Relaxed surfaces of ScCrB4 (Pbam)

Miller indices refer to the conventional cell with roughly a = 5.8 Å, b = 11.2 Å, c = 3.3 Å. A slab's termination, or an adsorbate's site, needn't be the most stable one. Unless it was free, the lattice is the bulk crystal's, which may come from another functional.

A (131) slab (80 B, 20 Cr and 20 Sc atoms), relaxed in r2SCAN:
120
Lattice="6.6847 0 0 -1.7608 14.144 0 0 0 26.1582" pbc="T T F"
Cr 5.097 10.984 7.648
B -0.707 12.872 7.598
B 3.519 9.424 7.825
B 1.301 5.468 8.047
B 2.54 4.395 8.154
Sc 3.517 6.913 8.175
B -0.682 7.427 8.188
Cr 0.67 3.454 8.263
B 5.104 8.849 8.31
B 5.838 1.885 8.368
Sc 1.098 9.507 8.405
B 3.089 10.975 8.525
B 1.77 12.002 8.594
B -0.161 14.075 8.62
B 0.886 6.972 8.722
Sc 3.933 13.577 8.717
Cr -0.672 5.438 8.808
Sc 3.197 2.037 8.891
B 0.672 1.369 8.999
B 5.28 3.353 8.967
B 3.99 4.513 8.999
B 1.415 13.515 9.231
Cr -0.218 11.99 9.397
B -1.107 9.994 9.555
B 4.373 11.281 9.704
B 1.891 7.714 9.999
Cr 3.518 9.234 9.954
B -0.237 3.787 10.241
B 1.034 2.612 10.276
B 4.39 5.721 10.275
B 4.119 0.129 10.531
Cr 5.707 1.728 10.533
Sc 1.871 5.139 10.458
B 3.446 7.115 10.664
Sc -0.623 7.762 10.681
B 0.148 10.256 10.712
B 1.502 9.224 10.878
B 4.87 12.387 10.937
B 5.965 5.241 11.04
Sc 2.291 11.751 11.048
Sc 1.532 0.229 11.149
Cr 4.399 3.65 11.052
B 3.646 1.581 11.324
B 2.379 2.733 11.317
B 3.925 13.796 11.318
Cr 4.81 10.271 11.647
B -0.241 11.77 11.589
B 3.926 8.237 11.875
B 2.757 9.508 12.011
Cr 1.867 7.48 12.224
B 0.236 5.973 12.303
B 4.808 2.035 12.539
B 2.771 3.965 12.543
B 6.075 0.883 12.555
Sc 0.243 3.364 12.68
B 0.709 12.504 12.848
Cr 2.293 14.104 12.803
B 1.81 5.358 12.944
Sc 4.413 6 12.892
B 5.189 8.515 12.991
B -0.146 7.484 13.167
B 3.234 10.641 13.214
B 4.334 3.494 13.31
Sc 0.63 9.999 13.266
Cr 2.751 1.894 13.355
Sc 4.8 12.634 13.479
B 0.729 0.971 13.603
B 2.273 12.034 13.615
B 0.235 13.963 13.619
Cr 3.176 8.518 13.934
B 4.808 10.025 13.855
B 2.286 6.49 14.147
B 1.118 7.761 14.283
Cr 0.233 5.728 14.511
B 5.285 4.228 14.569
B 3.159 0.273 14.834
B 1.119 2.202 14.84
B 2.665 13.265 14.841
Sc 5.273 1.625 15.009
Sc 2.753 4.248 15.11
B -0.921 10.757 15.118
Cr 0.645 12.348 15.106
B 0.174 3.612 15.221
B 3.541 6.774 15.28
B 4.895 5.742 15.446
Sc -1.018 8.237 15.478
B 1.597 8.883 15.494
Cr 1.097 0.127 15.625
B 2.685 1.725 15.627
Sc 3.173 10.86 15.7
B 0.654 10.277 15.883
B -1.404 12.211 15.918
B 4.009 13.386 15.882
Cr 1.526 6.765 16.204
B 3.153 8.284 16.159
B 0.67 4.718 16.454
B -0.534 6.005 16.603
Cr 5.261 4.008 16.761
B 3.628 2.484 16.927
B 6.132 0.485 17.159
B 1.054 11.485 17.159
B -0.237 12.645 17.191
Sc 1.846 13.962 17.267
Sc 1.11 2.422 17.441
B 4.157 9.027 17.437
Cr -0.969 10.561 17.35
B 5.204 1.923 17.538
B 3.273 3.996 17.564
B 1.954 5.024 17.633
Sc 3.945 6.491 17.753
B -0.061 7.15 17.848
B -0.794 14.113 17.79
Cr 4.373 12.544 17.895
B -0.959 8.571 17.97
Sc 1.526 9.086 17.983
B 2.504 11.604 18.005
B 3.743 10.531 18.111
B 1.524 6.574 18.333
Cr -0.054 5.014 18.51
B 5.75 3.127 18.56

A (201) slab (80 B, 20 Cr and 20 Sc atoms), relaxed in r2SCAN:
120
Lattice="8.809 0 0 0 11.2051 0 0 0 25.4768" pbc="T T F"
B 4.207 2.021 7.66
B 8.611 3.581 7.66
B 4.441 0.428 7.925
B 0.135 0.536 7.901
Cr 2.385 0.945 7.864
Sc 6.806 1.729 7.906
Sc 2.402 3.874 7.906
Cr 6.789 4.658 7.864
B 4.54 5.067 7.902
B 0.036 5.175 7.926
B 0.543 2.169 8.235
B 4.947 3.433 8.235
B 5.073 7.776 8.689
B 0.669 9.032 8.688
B 5.488 6.163 8.782
B 1.083 10.645 8.782
B 1.185 5.976 8.876
Cr 3.366 6.545 8.885
Sc 7.802 7.255 8.934
Sc 3.397 9.553 8.934
Cr 7.77 10.263 8.885
B 5.589 10.832 8.876
B 1.508 7.704 9.25
B 5.912 9.104 9.249
B 1.758 2.078 9.639
B 6.162 3.525 9.639
B 2.036 0.35 9.967
B 6.538 0.536 10.027
Cr 8.728 0.935 10.036
Cr 4.323 4.668 10.036
B 2.134 5.067 10.027
B 6.441 5.253 9.967
Sc 4.302 1.731 10.098
Sc 8.707 3.872 10.099
B 6.889 2.172 10.461
B 2.484 3.431 10.461
B 2.679 7.786 10.638
B 7.083 9.022 10.637
B 3.027 6.154 11.042
B 7.431 10.654 11.042
B 7.495 5.956 11.128
Cr 0.846 6.538 11.065
Sc 5.286 7.262 11.129
Sc 0.881 9.546 11.128
Cr 5.251 10.269 11.065
B 3.09 10.852 11.128
B 7.796 7.684 11.476
B 3.392 9.124 11.476
B 8.086 2.079 11.822
B 3.682 3.524 11.822
B 8.385 0.355 12.152
B 4.046 0.544 12.241
Cr 6.229 0.929 12.202
Sc 1.804 1.692 12.199
Sc 6.209 3.91 12.199
Cr 1.825 4.674 12.202
B 8.45 5.059 12.241
B 3.98 5.248 12.152
B 4.402 2.179 12.661
B 8.807 3.423 12.661
B 0.184 7.782 12.816
B 4.588 9.026 12.816
B 0.54 6.146 13.236
B 4.945 10.661 13.236
B 5.01 5.957 13.325
Cr 7.166 6.531 13.275
Sc 2.782 7.295 13.278
Sc 7.186 9.513 13.278
Cr 2.761 10.276 13.275
B 0.606 10.851 13.325
B 5.309 7.681 13.655
B 0.904 9.126 13.655
B 5.599 2.081 14.001
B 1.194 3.522 14.001
B 5.9 0.353 14.349
Sc 8.109 1.659 14.348
Sc 3.705 3.943 14.348
B 1.495 5.25 14.349
B 1.559 0.551 14.434
Cr 3.74 0.936 14.412
Cr 8.144 4.667 14.412
B 5.964 5.052 14.435
B 1.907 2.183 14.839
B 6.311 3.419 14.839
B 6.506 7.774 15.016
B 2.101 9.034 15.016
B 6.857 6.138 15.449
Cr 4.667 6.537 15.441
Sc 0.284 7.333 15.378
Sc 4.688 9.474 15.378
Cr 0.262 10.271 15.44
B 2.452 10.669 15.449
B 2.55 5.953 15.51
B 6.954 10.855 15.51
B 2.828 7.68 15.837
B 7.233 9.127 15.837
B 3.078 2.102 16.227
B 7.483 3.501 16.227
Sc 5.593 1.653 16.543
Sc 1.188 3.95 16.543
B 3.401 0.373 16.601
Cr 1.22 0.943 16.591
Cr 5.625 4.66 16.592
B 7.805 5.229 16.601
B 7.907 0.561 16.695
B 3.503 5.042 16.695
B 8.322 2.174 16.788
B 3.917 3.429 16.788
B 4.043 7.772 17.242
B 8.448 9.036 17.242
B 0.145 6.03 17.552
B 4.451 6.138 17.576
Cr 2.201 6.548 17.613
Sc 6.589 7.331 17.571
Sc 2.184 9.476 17.571
Cr 6.606 10.26 17.612
B 0.046 10.67 17.575
B 4.55 10.778 17.551
B 0.379 7.624 17.817
B 4.784 9.184 17.817

A (010) slab (16 B, 4 Cr and 4 Sc atoms), relaxed in r2SCAN:
24
Lattice="3.3123 0 0 0 5.8063 0 0 0 24.8581" pbc="T T F"
B 1.656 1.163 7.606
B 1.656 2.844 7.559
Sc 0 5.164 8
Cr 0 2.166 8.594
B 1.656 3.615 9.059
B 1.656 0.787 9.323
B 1.656 5.046 9.995
B 1.656 2.253 10.185
Cr 0 3.663 10.553
Sc 0 0.754 11.311
B 1.656 4.593 11.715
B 1.656 2.796 11.807
B 1.656 1.689 13.143
B 1.656 5.699 13.051
Sc 0 3.656 13.547
Cr 0 0.759 14.305
B 1.656 5.155 14.673
B 1.656 2.141 14.863
B 1.656 3.689 15.535
B 1.656 0.711 15.799
Cr 0 5.068 16.264
Sc 0 2.258 16.859
B 1.656 4.065 17.253
B 1.656 5.746 17.299

A (130) slab (64 B, 16 Cr and 16 Sc atoms, net moment 0.5 μB), relaxed in r2SCAN with the first 42 atoms held:
96
Lattice="3.3123 0 0 0 20.7117 0 0 0 28.8828" pbc="T T F"
B 1.656 6.465 11.669
Sc 0 2.765 11.946
B 1.656 12.492 12.009
Cr 0 7.871 12.11
Sc 0 19.832 12.246
B 1.656 17.952 12.396
B 1.656 16.231 12.586
Sc 0 14.351 12.736
Cr 0 5.6 12.872
B 1.656 0.979 12.973
Sc 0 10.705 13.037
B 1.656 4.198 13.335
B 1.656 7.006 13.314
B 1.656 8.718 13.343
B 1.656 12.691 13.732
Cr 0 17.215 13.682
B 1.656 2.547 13.869
B 1.656 18.689 13.942
B 1.656 20.377 14.182
B 1.656 15.807 14.254
Cr 0 1.139 14.441
B 1.656 5.663 14.391
B 1.656 9.636 14.78
B 1.656 11.348 14.81
B 1.656 14.156 14.788
Sc 0 7.649 15.087
B 1.656 17.375 15.15
Cr 0 12.754 15.251
Sc 0 4.003 15.387
B 1.656 2.123 15.537
B 1.656 0.402 15.728
Sc 0 19.234 15.878
Cr 0 10.483 16.014
B 1.656 5.862 16.114
Sc 0 15.589 16.178
B 1.656 9.081 16.477
B 1.656 11.889 16.455
B 1.656 13.601 16.484
Cr 0 1.386 16.823
B 1.656 17.574 16.874
B 1.656 7.43 17.01
B 1.656 2.86 17.083
B 1.656 3.032 7.741
B 1.656 1.494 8.426
B 1.656 4.408 8.621
B 1.656 20.489 8.595
Cr 0 2.99 8.88
Sc 0 18.633 8.905
B 1.656 13.045 9.246
Sc 0 14.926 9.247
B 1.656 11.371 9.434
Cr 0 0.679 9.653
Sc 0 9.55 9.754
B 1.656 16.836 9.814
Sc 0 5.77 9.9
B 1.656 2.087 10.159
B 1.656 3.802 10.25
B 1.656 20.006 10.243
Cr 0 12.321 10.397
B 1.656 7.836 10.596
B 1.656 18.36 10.74
B 1.656 13.796 10.802
B 1.656 15.504 11.025
B 1.656 10.944 11.12
B 1.656 0.771 11.254
Cr 0 16.97 11.297
B 1.656 4.744 11.659
B 1.656 9.278 11.65
B 1.656 4.549 17.308
B 1.656 20.702 17.382
B 1.656 10.542 17.513
Cr 0 6.032 17.618
B 1.656 14.521 17.935
B 1.656 19.052 17.876
B 1.656 16.249 17.991
Sc 0 12.545 18.222
B 1.656 1.517 18.3
Sc 0 8.883 18.514
Cr 0 17.664 18.466
B 1.656 7.029 18.701
B 1.656 5.253 18.854
Sc 0 3.411 18.959
B 1.656 10.74 19.24
Cr 0 15.396 19.25
Sc 0 20.429 19.223
B 1.656 18.585 19.529
B 1.656 13.874 19.619
B 1.656 16.869 19.707
Cr 0 6.2 20.049
B 1.656 12.233 20.041
B 1.656 7.819 20.295
B 1.656 9.483 20.353
B 1.656 15.348 20.401
B 1.656 4.9 20.495
Cr 0 10.919 20.752
B 1.656 6.379 21.157

A (101) slab (64 B, 16 Cr and 16 Sc atoms, net moment 2.4 μB), relaxed in r2SCAN with the first 36 atoms held:
96
Lattice="6.6847 0 0 0 11.2051 0 0 0 26.7167" pbc="T T F"
B 1.908 0.356 11.319
Sc 5.289 7.292 11.341
Cr 5.274 10.27 11.332
B 1.998 5.057 11.37
B 2.472 3.425 11.641
B 2.691 7.78 11.766
B 3.165 6.148 12.036
Cr 6.574 0.935 12.074
Sc 6.559 3.914 12.065
B 3.254 10.849 12.087
B 3.646 9.122 12.311
B 4.038 3.52 12.534
B 4.519 0.546 12.809
B 4.43 5.247 12.758
Cr 1.111 6.537 12.771
Sc 1.126 9.516 12.779
B 4.993 2.178 13.079
B 5.213 9.027 13.204
Sc 2.396 1.689 13.504
Cr 2.411 4.668 13.513
B 5.776 5.958 13.526
B 5.687 10.66 13.475
B 6.168 7.686 13.749
B 6.56 2.083 13.973
B 0.267 0.356 14.196
B 0.356 5.057 14.247
Sc 3.648 7.292 14.218
Cr 3.632 10.27 14.209
B 0.83 3.425 14.518
B 1.05 7.78 14.643
Sc 4.917 3.914 14.942
B 1.524 6.148 14.913
Cr 4.933 0.935 14.951
B 1.613 10.849 14.964
B 2.005 9.122 15.188
B 2.397 3.52 15.411
B 1.736 9.072 7.686
B 2.156 10.684 7.845
Sc 5.598 1.654 7.933
B 3.646 6.502 7.895
B 2.808 7.88 8.004
B 3.492 0.373 8.413
B 3.188 2.014 8.433
B 3.638 5.007 8.526
Cr 0.268 10.233 8.481
Sc 0.306 7.361 8.553
B 4.102 3.385 8.797
B 4.339 7.776 8.937
B 4.798 6.15 9.149
Cr 1.542 0.941 9.207
B 4.897 10.827 9.15
Sc 1.614 3.797 9.268
B 5.309 9.108 9.399
B 5.707 3.546 9.548
B 6.083 5.243 9.807
B 6.152 0.538 9.922
Cr 2.733 6.548 9.93
Sc 2.831 9.521 9.917
B 6.643 2.183 10.163
B 0.157 9.029 10.348
Cr 4.053 4.675 10.609
B 0.731 5.95 10.622
B 0.639 10.661 10.598
Sc 4.052 1.701 10.69
B 1.119 7.684 10.889
B 1.509 2.081 11.109
B 2.795 5.248 15.629
Sc 6.142 9.512 15.6
B 2.88 0.547 15.69
Cr 6.155 6.533 15.679
B 3.374 2.182 15.94
B 3.564 9.029 16.104
Sc 0.69 1.691 16.385
Cr 0.762 4.671 16.368
B 4.146 5.956 16.406
B 4.048 10.667 16.364
B 4.503 7.679 16.647
B 4.926 2.097 16.877
B 5.314 0.372 17.123
Sc 1.932 7.33 17.091
Cr 1.969 10.251 17.094
B 5.418 5.051 17.157
B 5.904 3.425 17.361
B 6.095 7.795 17.54
Cr 3.273 0.968 17.806
Sc 3.236 3.878 17.792
B 6.633 6.163 17.87
B 0.315 9.188 17.877
B 0.023 10.829 17.861
B 0.865 3.5 18.228
B 1.36 0.53 18.43
B 1.283 5.225 18.362
Sc 4.584 9.547 18.381
B 1.76 2.12 18.603
Cr 4.472 6.519 18.589
Cr 6.03 4.604 19.275

A (111) slab (64 B, 16 Cr and 16 Sc atoms, net moment 1.7 μB), relaxed in r2SCAN with the first 37 atoms held:
96
Lattice="6.6847 0 0 1.6413 11.5686 0 0 0 25.9467" pbc="T T F"
B 6.635 0.694 10.905
B 4.807 4.799 10.882
B 4.332 6.447 11.026
Sc 4.037 0.115 11.194
Cr 6.915 8.967 11.225
B 6.071 3.746 11.357
B 3.55 10.22 11.534
B 1.517 0.38 11.747
Cr 2.752 4.993 11.69
Cr 4.052 2.998 11.944
B 5.287 7.611 11.887
B 4.896 9.34 12.1
B 0.733 4.245 12.277
Sc 2.767 7.876 12.439
Cr 1.531 10.593 12.409
B 2.472 1.544 12.608
B 6.854 7.297 12.729
B 1.998 3.192 12.752
B 1.125 5.862 12.923
B 6.161 10.033 13.023
Sc 6.559 1.912 13.141
Sc 5.289 5.364 13.28
B 7.328 8.811 13.397
B 4.038 1.413 13.497
B 3.165 4.083 13.669
B 6.635 11.547 13.691
B 2.691 5.732 13.812
Cr 5.274 8.251 14.012
Sc 4.037 10.968 13.981
B 4.43 3.031 14.143
B 1.908 9.504 14.32
Cr 1.111 4.278 14.477
B 8.201 11.233 14.533
Cr 2.411 2.282 14.73
B 3.646 6.896 14.674
B 3.254 8.624 14.887
B 5.776 3.529 15.064
B 2.633 11.424 7.566
Sc 3.1 3.267 7.741
Sc 1.784 6.763 7.879
B 3.813 10.19 7.925
B 1.562 1.386 8.123
B 0.674 2.82 8.121
B 6.382 5.484 8.153
B 6.023 7.053 8.406
Cr 1.926 9.746 8.407
Sc 5.757 0.894 8.467
B 0.993 4.441 8.453
B 5.163 10.893 8.686
B 3.18 1.048 8.837
Cr 4.455 5.739 8.917
B 6.961 8.324 9.039
Cr 5.722 3.705 9.138
B 6.529 10.053 9.276
B 2.389 4.977 9.426
Sc 4.478 8.621 9.62
Cr 3.17 11.337 9.677
B 4.125 2.255 9.771
B 3.64 3.911 9.946
B 1.823 8.026 9.942
B 2.778 6.586 10.117
B 7.79 10.748 10.225
Sc 1.545 2.591 10.406
Sc 6.965 6.067 10.559
B 2.29 9.53 10.6
B 5.675 2.129 10.716
Sc 1.105 7.138 15.154
Cr 6.571 9.874 15.199
B 0.854 0.82 15.384
B 5.222 6.597 15.495
B 0.36 2.47 15.555
B 6.18 5.155 15.688
B 4.514 9.329 15.813
Sc 4.84 1.191 15.901
Sc 3.573 4.63 16.04
B 5.701 8.104 16.2
B 2.417 0.688 16.285
B 1.508 3.352 16.528
B 4.992 10.84 16.457
B 1.056 5.016 16.634
Sc 2.321 10.214 16.743
Cr 3.625 7.551 16.808
B 2.813 2.314 16.957
B 6.993 8.793 17.144
Cr 6.138 3.604 17.283
B 6.586 10.55 17.302
B 2.029 6.252 17.397
Cr 0.8 1.502 17.494
B 1.66 7.872 17.499
B 4.247 2.858 17.742
B 5.891 0.216 17.932
Sc 6.148 6.404 17.875
B 3.712 5.933 18.036
Cr 4.957 9.226 18.003
B 5.534 1.812 18.102
B 4.569 4.551 18.192
